Relaxed structures from a DFT study of these cases:
- an In vacancy near the interface of amorphous Al2O3 on amorphous In3GaZn2O8
- an In vacancy with added 3 H near the interface of amorphous Al2O3 on amorphous In3GaZn2O8

They can include metastable forms and reference structures, such as a clean host or a free molecule. Learned potentials proposed many of the starting structures, and made any amorphous part.

A periodic cell (Al52Ga10H3In29O158Zn20, charge +2), relaxed in r2SCAN:
272
Lattice="11 0 0 0 11 0 0 0 26.1985" pbc="T T T"
O 0.355 10.123 0.199
In 8.295 3.504 0.302
O 7.531 9.454 0.255
In 2.546 3.773 0.616
O 5.582 7.117 0.628
Zn 6.873 0.194 0.831
Zn 3.552 0.379 0.762
O 9.238 5.175 1.017
Ga 5.738 5.229 1.056
In 3.502 7.467 1.102
In 9.4 9.166 1.096
O 5.958 3.179 1.164
O 1.353 7.779 1.179
O 3.858 5.223 1.427
In 0.088 6.091 1.397
Zn 0.057 2.467 1.568
O 9.187 2.276 1.707
O 3.284 9.715 1.734
O 3.3 2.068 1.917
Zn 1.345 9.747 1.946
O 1.043 3.992 2.272
O 9.417 7.52 2.414
O 5.845 0.104 2.486
O 0.862 0.835 2.549
O 8.842 10.575 2.573
Zn 8.442 5.747 2.693
In 5.319 2.132 2.817
O 6.509 5.621 2.8
O 3.971 7.307 3.169
Zn 4.147 5.225 3.409
Ga 10.332 0.145 3.488
Ga 2.334 1.568 3.455
Zn 8.871 2.771 3.513
O 0.572 6.55 3.598
O 0.233 9.482 3.615
In 4.306 9.519 3.555
O 7.168 2.01 3.931
O 9.426 4.539 4.02
Ga 10.19 7.763 4.104
In 7.275 10.725 4.165
O 3.576 0.443 4.288
O 4.715 3.556 4.252
In 0.648 4.478 4.291
Zn 2.322 7.167 4.253
O 6.132 8.962 4.321
O 10.051 1.55 4.6
In 6.41 6.912 4.587
O 2.66 5.331 4.802
O 1.788 2.605 4.885
O 8.536 7.15 5.022
O 2.938 8.773 5.2
Zn 1.171 9.538 5.354
In 6.366 2.902 5.642
O 8.859 10.2 5.569
O 6.851 5.032 5.774
O 10.856 8.134 5.875
O 6.374 0.571 5.997
Zn 4.335 0.564 6.061
In 3.207 3.873 6.074
In 8.981 5.041 6.061
O 0.129 4.892 6.286
O 5.09 6.878 6.267
In 9.204 1.069 6.464
Zn 1.216 1.656 6.525
O 4.574 2.444 6.68
O 8.19 2.988 6.762
In 8.905 8.44 6.825
O 1.113 10.735 6.832
Zn 0.432 6.613 7.041
In 3.879 8.306 7.087
Zn 5.825 5.493 7.368
O 10.652 2.129 7.463
O 9.409 6.467 7.644
O 4.317 10.342 7.598
O 2.154 2.932 7.706
O 1.789 7.824 7.844
O 7.139 8.76 7.88
In 6.447 10.803 7.997
Ga 0.951 9.53 8.199
O 4.225 4.802 8.253
O 8.394 0.59 8.358
In 4.021 2.661 8.75
O 10.195 9.213 8.774
In 7.813 2.786 8.864
O 6.869 4.877 8.932
O 5.966 1.754 8.953
In 0.414 3.081 9.128
Zn 8.716 5.62 9.233
O 4.333 8.048 9.187
O 9.47 3.869 9.704
Zn 2.366 7.586 9.802
In 6.546 8.142 9.763
O 1.845 9.704 9.811
In 3.992 10.137 9.892
O 3.3 1.137 9.974
In 9.321 0.075 10.14
In 4.976 5.271 10.236
O 6.122 10.178 10.164
O 10.929 1.331 10.278
O 8.589 7.235 10.345
Ga 10.224 8.094 10.316
O 1.885 3.831 10.368
O 0.617 6.957 10.586
Zn 1.576 0.467 10.687
O 7.988 1.652 10.849
O 4.679 3.296 10.805
Zn 5.976 1.59 10.931
O 3.228 6.341 11.124
O 6.135 6.682 11.182
O 9.941 9.557 11.497
Ga 3.007 2.846 11.592
In 1.356 5.347 11.838
In 9.21 2.92 11.895
H 3.567 6.828 11.896
O 3.644 9.839 12.001
Zn 7.963 6.376 12.051
O 2.074 1.42 12.294
H 5.822 7.73 12.261
O 10.856 3.953 12.401
O 7.952 4.539 12.54
O 5.364 1.204 12.686
O 2.869 4.179 12.859
Zn 5.307 10.296 12.924
O 5.781 8.39 13.011
O 10.007 1.37 13.282
Ga 9.915 9.03 13.281
O 8.611 7.694 13.357
Ga 0.831 1.43 13.608
H 4.39 7.726 13.598
In 2.438 9.369 13.561
O 0.594 8.345 13.706
O 3.502 7.439 13.931
O 0.838 5.676 13.971
Al 10.945 4.2 14.135
Ga 5.879 2.105 14.177
O 5.688 3.949 14.182
Al 7.536 4.253 14.24
Zn 3.929 4.726 14.246
O 7.698 2.441 14.416
O 1.315 10.906 14.504
In 7.121 8.437 14.629
O 6.319 10.392 14.639
O 0.899 2.867 14.751
O 9.396 9.93 14.824
Al 0.672 7.073 14.942
O 9.406 4.509 14.95
In 9.116 1.087 15.205
O 7.27 5.741 15.331
O 3.03 9.329 15.639
O 10.135 7.246 15.831
O 5.222 1.573 15.87
O 4.037 5.75 15.919
Al 3.616 7.612 15.885
Al 8.955 5.919 15.961
O 5.586 7.666 15.977
Al 6.101 0.05 16.249
O 1.898 6.851 16.152
Al 1.799 10.489 16.204
O 2.953 3.502 16.328
Al 9.731 8.964 16.311
Al 5.764 5.843 16.407
Al 1.212 2.628 16.522
O 8.045 8.492 16.639
O 10.354 2.044 16.698
Al 2.346 5.163 16.682
O 7.776 0.4 16.76
O 2.021 1.098 16.843
Al 4.505 2.857 16.925
O 0.273 9.688 16.91
O 0.587 4.309 17.05
O 5.729 4.158 17.2
Al 9.755 3.543 17.448
O 5.461 9.85 17.383
O 8.86 5.117 17.52
Al 6.506 8.279 17.504
O 8.017 2.853 17.865
O 3.809 7.754 17.851
O 6.608 6.395 17.974
Al 7.241 4.423 18.129
O 2.569 10.23 18.19
Al 7.884 1.188 18.342
O 4.191 1.988 18.412
O 2.502 5.309 18.434
Al 4.07 9.402 18.361
Al 2.517 1.101 18.676
Al 0.811 9.608 18.651
O 1.396 2.552 18.765
Al 2.679 6.959 18.947
Al 1.081 4.358 19.08
O 6.45 0.576 19.19
O 10.172 3.48 19.236
O 1.29 7.985 19.154
O 6.794 8.548 19.254
O 10.121 9.084 19.262
O 9.304 0.857 19.359
O 0.772 0.19 19.55
Al 10.864 1.826 19.534
O 0.009 5.734 19.505
Al 7.187 6.815 19.694
Al 5.038 1.533 19.934
O 7.479 4.736 19.883
Al 10.635 7.439 19.911
Al 9.398 5.03 20.024
O 8.897 6.81 20.057
O 4.506 9.364 20.149
Al 6.356 9.992 20.315
Al 9.448 10.335 20.271
O 3.33 0.871 20.377
O 3.417 6.784 20.53
O 5.863 2.844 20.927
O 1.834 4.286 20.866
O 5.905 6.399 20.87
O 7.949 10.199 21.101
O 0.418 1.894 21.27
Al 6.085 4.649 21.306
Al 4.796 7.77 21.296
O 5.529 0.368 21.41
Al 0.927 0.18 21.453
Al 3.766 10.49 21.491
Al 2.928 5.482 21.602
O 0.134 7.427 21.631
O 2.059 9.824 21.557
O 9.75 4.661 21.73
O 10.396 10.38 21.738
O 6.14 8.777 21.973
Al 1.373 3.079 22.073
O 4.336 4.569 22.194
Al 6.406 1.713 22.255
Al 1.695 8.162 22.405
Al 0.118 5.746 22.562
O 3.607 8.26 22.592
O 8.1 2.15 22.693
Al 7.548 9.5 22.67
O 7.137 4.781 22.815
O 1.89 6.311 22.758
Al 8.695 3.877 22.915
O 2.764 2.383 22.97
O 0.685 4.058 23.307
O 3.939 10.886 23.323
O 0.972 0.411 23.445
Al 10.451 9.985 23.441
Al 4.109 3.398 23.513
O 8.986 8.858 23.482
O 7.012 10.974 23.645
O 5.552 2.367 23.683
Al 2.612 0.859 23.883
O 0.738 8.794 23.875
O 10.103 5.957 23.979
O 5 6.396 24.082
Al 8.327 1.211 24.234
Al 6.547 5.713 24.232
Al 4.12 7.855 24.214
Al 5.358 10.738 24.381
Al 9.285 7.375 24.482
O 9.777 0.277 24.571
O 9.277 3.498 24.558
O 7.569 7.061 24.837
O 5.357 9.037 24.834
Al 10.979 4.053 24.905
Al 0.464 0.691 25.347
O 3.985 3.39 25.292
O 2.8 8.027 25.353
O 2.291 0.738 25.568
Al 5.654 2.578 25.604
O 6.566 4.556 25.573
Al 1.012 8.44 25.645
O 7.422 1.746 25.662
O 5.151 0.737 25.843
O 0.346 2.433 25.808
Al 6.546 8.159 25.824
O 10.246 7.824 25.885
O 1.026 5.02 25.98

A periodic cell (Al52Ga10H3In29O158Zn20), relaxed in r2SCAN:
272
Lattice="11 0 0 0 11 0 0 0 26.1985" pbc="T T T"
O 7.541 9.474 0.245
O 0.333 10.066 0.208
In 8.238 3.519 0.404
O 5.547 7.161 0.621
In 2.557 3.758 0.65
Zn 6.943 0.236 0.827
Zn 3.592 0.351 0.779
O 9.211 5.19 1.019
Ga 5.733 5.273 1.057
In 3.473 7.465 1.108
In 9.398 9.116 1.085
O 5.974 3.193 1.157
O 1.32 7.732 1.158
O 3.855 5.227 1.421
In 0.083 6.031 1.424
Zn 0.057 2.424 1.628
O 9.188 2.247 1.711
O 3.275 9.686 1.746
O 3.293 2.049 1.91
Zn 1.34 9.726 1.957
O 1.038 3.985 2.277
O 5.854 0.114 2.442
O 9.449 7.497 2.406
O 0.874 0.799 2.569
O 8.849 10.536 2.566
Zn 8.447 5.746 2.728
In 5.33 2.126 2.806
O 6.514 5.646 2.773
O 3.949 7.279 3.166
Zn 4.147 5.209 3.428
Ga 10.32 0.11 3.51
Ga 2.344 1.564 3.477
Zn 8.88 2.758 3.531
O 0.574 6.518 3.613
O 0.237 9.452 3.617
In 4.296 9.486 3.576
O 7.171 1.995 3.93
O 9.443 4.533 4.025
Ga 10.199 7.743 4.115
O 4.724 3.542 4.206
In 7.268 10.726 4.162
O 3.584 0.422 4.278
In 0.655 4.445 4.33
Zn 2.316 7.14 4.275
O 6.152 8.946 4.255
O 10.062 1.537 4.593
In 6.409 6.903 4.615
O 2.665 5.314 4.829
O 1.795 2.604 4.895
O 8.542 7.157 5.007
O 2.945 8.742 5.196
Zn 1.178 9.514 5.356
In 6.347 2.929 5.621
O 8.869 10.206 5.557
O 6.853 5.034 5.731
O 10.86 8.119 5.886
O 6.356 0.554 5.984
Zn 4.327 0.602 6.057
In 8.966 5.029 6.075
In 3.164 3.951 6.222
O 0.121 4.859 6.322
O 5.119 6.906 6.289
In 9.192 1.085 6.469
Zn 1.238 1.6 6.528
O 4.565 2.476 6.662
O 8.178 2.981 6.739
In 8.898 8.45 6.829
O 1.258 10.668 6.843
Zn 0.402 6.592 7.079
In 3.86 8.275 7.097
Zn 5.846 5.497 7.409
O 10.679 1.92 7.551
O 9.391 6.48 7.641
O 4.317 10.341 7.574
O 2.156 2.883 7.734
O 1.781 7.787 7.876
O 7.148 8.786 7.913
In 6.443 10.809 7.995
O 4.165 4.816 8.232
Ga 0.949 9.497 8.201
O 8.362 0.588 8.366
In 4.031 2.684 8.763
In 7.78 2.817 8.848
O 10.184 9.227 8.772
O 5.943 1.729 8.95
O 6.902 4.831 8.914
In 0.411 3.057 9.082
Zn 8.686 5.62 9.235
O 4.323 8.066 9.19
O 9.493 3.868 9.683
In 6.506 8.119 9.779
O 1.834 9.721 9.816
In 3.958 10.185 9.755
Zn 2.311 7.524 9.855
O 3.272 1.153 10.017
In 9.298 0.092 10.134
O 6.049 10.152 10.234
In 4.696 5.363 10.296
O 8.526 7.242 10.348
Ga 10.166 8.084 10.306
O 10.848 1.406 10.417
O 1.877 3.731 10.389
Zn 1.488 0.48 10.646
O 0.513 6.917 10.565
O 4.669 3.323 10.793
O 7.974 1.679 10.858
Zn 5.988 1.737 10.952
O 3.138 6.431 11.211
O 6.099 6.616 11.158
O 9.88 9.547 11.5
Ga 3.015 2.723 11.573
In 9.303 2.93 11.808
In 1.446 5.324 11.827
H 3.928 8.679 11.94
Zn 7.911 6.315 12.03
O 3.647 9.613 11.969
H 5.839 7.686 12.229
O 2.121 1.245 12.339
O 10.872 4.024 12.417
O 7.983 4.487 12.569
O 5.336 1.192 12.677
Zn 5.573 10.316 12.713
O 2.872 4.032 12.867
O 5.926 8.458 12.861
O 10.024 1.392 13.29
H 3.525 6.966 13.273
Ga 9.883 8.966 13.27
O 8.62 7.602 13.394
Ga 0.837 1.43 13.601
In 2.393 9.471 13.64
O 0.584 8.363 13.716
O 0.938 5.649 14.045
O 3.313 7.57 13.998
Al 10.972 4.216 14.146
Ga 5.906 2.02 14.195
O 5.69 3.863 14.229
Al 7.54 4.192 14.251
Zn 3.847 4.4 14.367
O 7.707 2.391 14.474
In 7.081 8.405 14.59
O 6.38 10.397 14.628
O 1.294 10.944 14.597
O 0.922 2.863 14.743
O 9.41 9.908 14.812
Al 0.738 7.084 14.948
O 9.441 4.481 15.006
In 9.147 1.05 15.199
O 7.271 5.694 15.329
O 3.041 9.352 15.692
O 10.174 7.236 15.825
O 5.24 1.525 15.908
O 4.021 5.748 15.861
Al 8.96 5.935 15.947
Al 3.616 7.611 15.875
O 5.58 7.647 15.958
Al 6.152 0.012 16.247
O 1.897 6.881 16.241
O 3.002 3.5 16.282
Al 9.74 8.943 16.293
Al 1.812 10.499 16.284
Al 5.747 5.819 16.368
Al 1.213 2.62 16.501
O 8.054 8.436 16.615
O 10.378 2.037 16.695
Al 2.352 5.172 16.679
O 7.821 0.364 16.78
O 2.048 1.124 16.885
Al 4.531 2.825 16.942
O 0.267 9.693 16.938
O 0.633 4.298 17.036
O 5.718 4.153 17.197
Al 9.756 3.551 17.397
O 5.481 9.825 17.375
O 8.869 5.134 17.522
Al 6.513 8.248 17.49
O 8.017 2.861 17.828
O 3.833 7.742 17.864
O 6.596 6.38 17.957
Al 7.24 4.436 18.108
O 2.574 10.236 18.205
Al 7.894 1.2 18.335
Al 4.078 9.396 18.347
O 4.197 2.01 18.449
O 2.534 5.292 18.437
Al 2.525 1.123 18.715
Al 0.809 9.609 18.677
O 1.414 2.568 18.81
Al 2.683 6.952 18.946
Al 1.09 4.367 19.077
O 6.451 0.59 19.17
O 10.175 3.484 19.186
O 1.303 7.993 19.168
O 6.793 8.536 19.243
O 10.127 9.09 19.284
O 9.308 0.875 19.363
O 0.016 5.749 19.445
Al 10.866 1.846 19.536
O 0.774 0.203 19.558
Al 7.183 6.802 19.686
O 7.472 4.74 19.865
Al 10.636 7.435 19.912
Al 5.058 1.546 19.968
Al 9.409 5.034 19.956
O 8.895 6.805 20.029
O 4.505 9.369 20.138
Al 6.354 9.996 20.291
Al 9.45 10.352 20.271
O 3.327 0.886 20.404
O 3.4 6.788 20.548
O 1.81 4.318 20.9
O 5.9 6.398 20.867
O 5.886 2.842 20.967
O 7.942 10.214 21.077
O 0.412 1.905 21.276
Al 6.103 4.645 21.319
Al 4.796 7.774 21.297
O 5.54 0.374 21.391
Al 0.927 0.193 21.467
Al 3.767 10.489 21.489
O 9.806 4.639 21.638
Al 2.912 5.504 21.645
O 0.117 7.432 21.628
O 2.049 9.827 21.55
O 10.384 10.41 21.745
O 6.136 8.793 21.97
Al 1.343 3.101 22.089
O 4.332 4.581 22.207
Al 6.475 1.686 22.306
Al 1.668 8.159 22.394
Al 0.08 5.76 22.532
O 3.594 8.277 22.584
O 8.138 2.286 22.692
Al 7.52 9.577 22.666
O 7.149 4.854 22.828
O 1.858 6.308 22.809
O 2.734 2.413 23.004
Al 8.781 4.081 22.974
O 0.613 4.05 23.337
O 3.951 10.914 23.303
O 0.986 0.418 23.439
Al 10.416 10 23.442
Al 4.111 3.404 23.517
O 8.943 8.901 23.482
O 6.997 0.085 23.575
O 5.555 2.389 23.691
O 9.794 5.889 23.783
Al 2.62 0.861 23.885
O 0.71 8.804 23.865
O 4.962 6.429 24.081
Al 6.511 5.757 24.237
Al 4.105 7.901 24.214
Al 8.506 1.494 24.267
Al 9.21 7.378 24.43
Al 5.38 10.798 24.362
O 9.8 0.32 24.577
O 9.308 3.356 24.601
O 7.512 7.11 24.845
O 5.349 9.091 24.819
Al 0.037 3.852 24.968
O 3.977 3.39 25.3
Al 0.502 0.608 25.368
O 2.782 8.046 25.35
O 2.321 0.621 25.562
Al 5.656 2.586 25.6
O 6.558 4.6 25.576
Al 0.986 8.404 25.63
O 7.431 1.781 25.663
O 5.159 0.762 25.839
O 10.228 7.769 25.81
Al 6.515 8.211 25.832
O 0.427 2.332 25.862
O 0.987 4.955 25.972

A periodic cell (Al52Ga10H3In29O158Zn20), relaxed in r2SCAN:
272
Lattice="11 0 0 0 11 0 0 0 26.1985" pbc="T T T"
O 7.539 9.478 0.245
O 0.334 10.068 0.211
In 8.241 3.528 0.4
In 2.56 3.76 0.644
O 5.546 7.169 0.622
Zn 6.93 0.238 0.819
Zn 3.591 0.348 0.777
O 9.218 5.197 1.022
O 5.977 3.2 1.148
Ga 5.736 5.282 1.051
In 3.47 7.469 1.105
In 9.388 9.103 1.094
O 1.313 7.731 1.159
O 3.857 5.231 1.415
In 0.09 6.027 1.436
Zn 0.051 2.442 1.625
O 9.182 2.258 1.721
O 3.271 9.684 1.749
O 3.292 2.049 1.912
Zn 1.334 9.713 1.966
O 1.033 4.007 2.276
O 5.854 0.129 2.44
O 9.44 7.505 2.442
O 0.865 0.809 2.556
O 8.853 10.524 2.582
Zn 8.453 5.743 2.731
In 5.341 2.137 2.801
O 6.519 5.647 2.769
O 3.923 7.275 3.169
Zn 4.135 5.207 3.42
Ga 10.334 0.112 3.496
Ga 2.34 1.557 3.474
Zn 8.869 2.747 3.547
O 0.56 6.531 3.643
In 4.274 9.461 3.594
O 0.249 9.458 3.653
O 7.163 1.986 3.958
O 9.435 4.525 4.035
O 4.719 3.544 4.199
Ga 10.184 7.755 4.163
O 6.154 8.93 4.206
In 7.263 10.712 4.169
O 3.534 0.38 4.287
In 0.644 4.453 4.335
Zn 2.304 7.141 4.304
O 10.035 1.504 4.609
In 6.421 6.899 4.608
O 2.662 5.309 4.824
O 1.768 2.596 4.886
O 8.538 7.153 5.06
O 2.958 8.713 5.254
Zn 1.192 9.501 5.396
In 6.319 2.911 5.645
O 8.808 10.166 5.627
O 6.838 5.022 5.729
O 10.844 8.13 5.942
O 6.327 0.508 5.992
Zn 4.306 0.542 6.056
In 8.956 5.026 6.086
In 3.142 3.934 6.207
O 0.111 4.87 6.332
O 5.206 6.981 6.334
In 9.161 1.068 6.482
Zn 1.214 1.587 6.526
O 4.512 2.424 6.617
O 8.152 2.983 6.756
In 8.851 8.438 6.927
O 1.251 10.659 6.889
Zn 0.393 6.596 7.105
In 3.885 8.251 7.181
Zn 5.869 5.522 7.405
O 10.652 1.936 7.534
O 4.3 10.313 7.601
O 2.126 2.878 7.725
O 9.369 6.459 7.686
O 1.807 7.767 7.928
In 6.438 10.78 8.014
O 4.147 4.791 8.13
O 7.213 8.795 8.209
Ga 0.949 9.47 8.232
O 8.354 0.593 8.38
In 4.005 2.631 8.716
O 10.187 9.194 8.812
O 5.943 1.766 8.87
In 7.769 2.82 8.867
O 6.815 4.853 8.98
In 0.38 3.062 9.069
Zn 8.608 5.633 9.265
O 4.393 8.079 9.32
O 9.459 3.881 9.693
In 3.921 10.185 9.783
Zn 2.324 7.532 9.926
O 1.81 9.693 9.868
O 3.21 1.143 9.989
In 9.278 0.072 10.142
In 4.672 5.285 10.173
In 6.542 8.299 10.202
O 5.987 10.391 10.227
Ga 10.158 8.058 10.345
O 10.812 1.41 10.415
O 1.843 3.711 10.388
O 8.51 7.205 10.46
Zn 1.443 0.476 10.65
O 0.52 6.912 10.618
O 4.641 3.27 10.73
Zn 5.966 1.617 10.883
O 7.963 1.663 10.867
O 3.171 6.353 11.191
O 6.092 6.38 11.284
Ga 3.015 2.691 11.548
O 9.856 9.527 11.523
In 9.316 2.891 11.82
In 1.449 5.283 11.829
H 5.615 6.867 11.98
H 4.095 8.726 12.033
O 3.729 9.63 12.006
Zn 8.078 6.266 12.147
O 2.114 1.222 12.329
O 10.851 4.033 12.449
O 6.343 8.64 12.411
O 8.026 4.446 12.622
O 5.316 1.239 12.674
Zn 5.676 10.384 12.683
O 2.875 3.987 12.86
O 10.041 1.383 13.298
H 3.465 6.92 13.267
Ga 9.918 8.961 13.295
O 8.724 7.529 13.511
Ga 0.856 1.428 13.613
In 2.431 9.479 13.63
O 0.631 8.351 13.711
O 3.503 7.619 13.935
O 0.967 5.644 14.054
Ga 5.907 2.03 14.191
O 5.704 3.869 14.248
Al 10.981 4.218 14.18
Al 7.555 4.165 14.294
Zn 3.849 4.365 14.359
In 7.027 8.399 14.43
O 7.714 2.37 14.499
O 6.345 10.365 14.627
O 1.309 10.932 14.59
O 0.934 2.857 14.755
O 9.44 9.92 14.81
Al 0.74 7.08 14.956
O 9.47 4.476 15.092
In 9.177 1.048 15.212
O 7.281 5.677 15.328
O 3.065 9.349 15.673
O 4.035 5.745 15.834
Al 3.649 7.613 15.844
O 5.255 1.521 15.907
O 10.221 7.239 15.868
O 5.604 7.648 15.89
Al 8.948 5.994 15.967
Al 6.162 0.006 16.239
O 1.94 6.894 16.202
O 3.019 3.501 16.274
Al 5.754 5.812 16.347
Al 9.744 8.944 16.288
Al 1.832 10.492 16.274
Al 1.234 2.621 16.521
O 8.068 8.387 16.553
O 10.397 2.04 16.706
Al 2.373 5.179 16.658
O 7.835 0.348 16.772
O 2.073 1.117 16.869
Al 4.544 2.823 16.937
O 0.279 9.7 16.926
O 0.65 4.318 17.011
O 5.722 4.155 17.195
Al 9.768 3.591 17.337
Al 6.538 8.249 17.442
O 5.495 9.815 17.355
O 8.869 5.17 17.542
O 8.029 2.873 17.787
O 3.858 7.736 17.84
O 6.586 6.393 17.933
Al 7.246 4.44 18.096
O 2.592 10.229 18.191
Al 7.905 1.214 18.312
Al 4.097 9.388 18.331
O 4.203 2.012 18.443
O 2.543 5.302 18.418
Al 2.535 1.119 18.702
Al 0.821 9.614 18.661
O 1.425 2.578 18.762
Al 2.697 6.959 18.927
O 10.188 3.501 19.146
Al 1.093 4.38 19.053
O 1.315 7.997 19.149
O 6.461 0.603 19.15
O 6.811 8.549 19.208
O 9.315 0.886 19.345
O 10.138 9.102 19.269
O 0.027 5.762 19.433
O 0.791 0.216 19.528
Al 10.871 1.859 19.495
Al 7.185 6.816 19.662
O 7.47 4.745 19.851
Al 9.414 5.043 19.921
Al 10.641 7.445 19.895
Al 5.066 1.553 19.959
O 8.899 6.815 20.007
O 4.516 9.372 20.124
Al 6.364 10.002 20.266
Al 9.454 10.363 20.255
O 3.329 0.892 20.395
O 3.406 6.795 20.534
O 5.907 6.409 20.849
O 1.819 4.32 20.878
O 5.89 2.848 20.961
O 7.948 10.222 21.061
O 0.424 1.917 21.241
Al 6.111 4.655 21.303
Al 4.801 7.78 21.287
Al 0.938 0.205 21.439
O 5.547 0.378 21.374
O 2.055 9.833 21.535
Al 3.775 10.495 21.475
O 9.805 4.651 21.613
Al 2.915 5.509 21.626
O 0.117 7.447 21.613
O 10.393 10.425 21.725
O 6.143 8.798 21.957
Al 1.344 3.109 22.071
O 4.335 4.592 22.197
Al 6.48 1.692 22.299
Al 1.668 8.166 22.381
Al 0.074 5.771 22.509
O 3.596 8.28 22.576
O 8.143 2.296 22.686
Al 7.524 9.587 22.651
O 7.152 4.865 22.818
O 1.855 6.312 22.788
O 2.734 2.425 22.996
Al 8.788 4.098 22.96
O 0.605 4.054 23.319
O 3.953 10.923 23.29
O 0.987 0.427 23.423
Al 10.426 10.018 23.424
Al 4.113 3.414 23.506
O 8.949 8.917 23.468
O 6.995 0.092 23.562
O 5.557 2.396 23.683
O 9.788 5.902 23.76
Al 2.62 0.869 23.872
O 0.71 8.812 23.858
O 4.962 6.434 24.084
Al 6.514 5.766 24.228
Al 4.1 7.904 24.209
Al 8.516 1.512 24.261
Al 9.21 7.393 24.416
Al 5.379 10.803 24.351
O 9.807 0.331 24.569
O 9.312 3.368 24.595
O 7.512 7.124 24.834
O 5.343 9.097 24.815
Al 0.045 3.854 24.957
O 3.98 3.396 25.292
O 2.776 8.046 25.348
Al 0.504 0.609 25.368
O 2.324 0.623 25.552
Al 5.658 2.589 25.591
O 6.566 4.613 25.573
Al 0.979 8.409 25.625
O 7.434 1.79 25.656
O 5.16 0.766 25.832
O 10.221 7.774 25.806
Al 6.511 8.217 25.825
O 0.428 2.336 25.86
O 0.99 4.956 25.966
